Computed properties of Ca3Zn (Pnma)

The starting structure is a guess, made by putting other elements into another crystal's structure, and relaxing or resizing it with learned potentials.

The geometry is from r2SCAN (our DFT code, 500 eV cutoff) under symmetry constraints. Single-point runs followed with the hybrid HSE06 (our DFT code). Values from PBEsol (our DFT code) follow a separate relaxation.

Computing times, on virtual CPUs of a shared AMD EPYC server
Method | k-points | One run
r2SCAN (our DFT code) | 4×4×5 | 99 s on 2 CPUs
r2SCAN (VASP) | 4×4×5 | not given
PBEsol (our DFT code) | 4×4×5 | 80 s on 1 CPU
HSE06 (our DFT code) | 4×4×5 | 72 s on 8 CPUs
One run is the wall time to compute the 16-atom cell from scratch, at fixed geometry with those k-points, plus any analysis of its bands, orbitals and charges, which differs between methods.

HSE06 tends to make a metal's bands too wide and its moments too large, so a GGA is often nearer to measurement. The density of states is a broadened average over interpolated bands, and can be 20% or more from the value at the Fermi level itself.

The crystal is orthorhombic (Pnma). Its primitive cell in POSCAR format:
Ca3Zn
1.0
7.905 0 0
0 10.1526 0
0 0 6.8592
Ca Zn
12 4
Direct
0.0328 0.25 0.1373
0.9672 0.75 0.8627
0.4672 0.75 0.6373
0.5328 0.25 0.3627
0.1774 0.0624 0.6604
0.8226 0.9376 0.3396
0.3226 0.9376 0.1604
0.6774 0.0624 0.8396
0.6774 0.4376 0.8396
0.3226 0.5624 0.1604
0.8226 0.5624 0.3396
0.1774 0.4376 0.6604
0.3806 0.25 0.9468
0.6194 0.75 0.0532
0.1194 0.75 0.4468
0.8806 0.25 0.5532

Formation energy (eV/atom): r2SCAN gives −0.124, PBEsol gives −0.104
Volume per atom (Å³): r2SCAN gives 34.41, PBEsol gives 32.81
Bulk modulus (GPa): PBEsol gives 24
Density of states within 0.4 eV of E_F (states/eV per atom): r2SCAN gives 0.97, HSE06 gives 0.80, PBEsol gives 1.08
Shear modulus (GPa): PBEsol gives 10
Debye temperature from elasticity (K): PBEsol gives 214

It has no band gap in r2SCAN. It has none in HSE06 either. r2SCAN+D4 in our DFT code has no result, as its dispersion term jumps near this geometry.

At 0 K, PBEsol finds no imaginary vibration at the zone centre.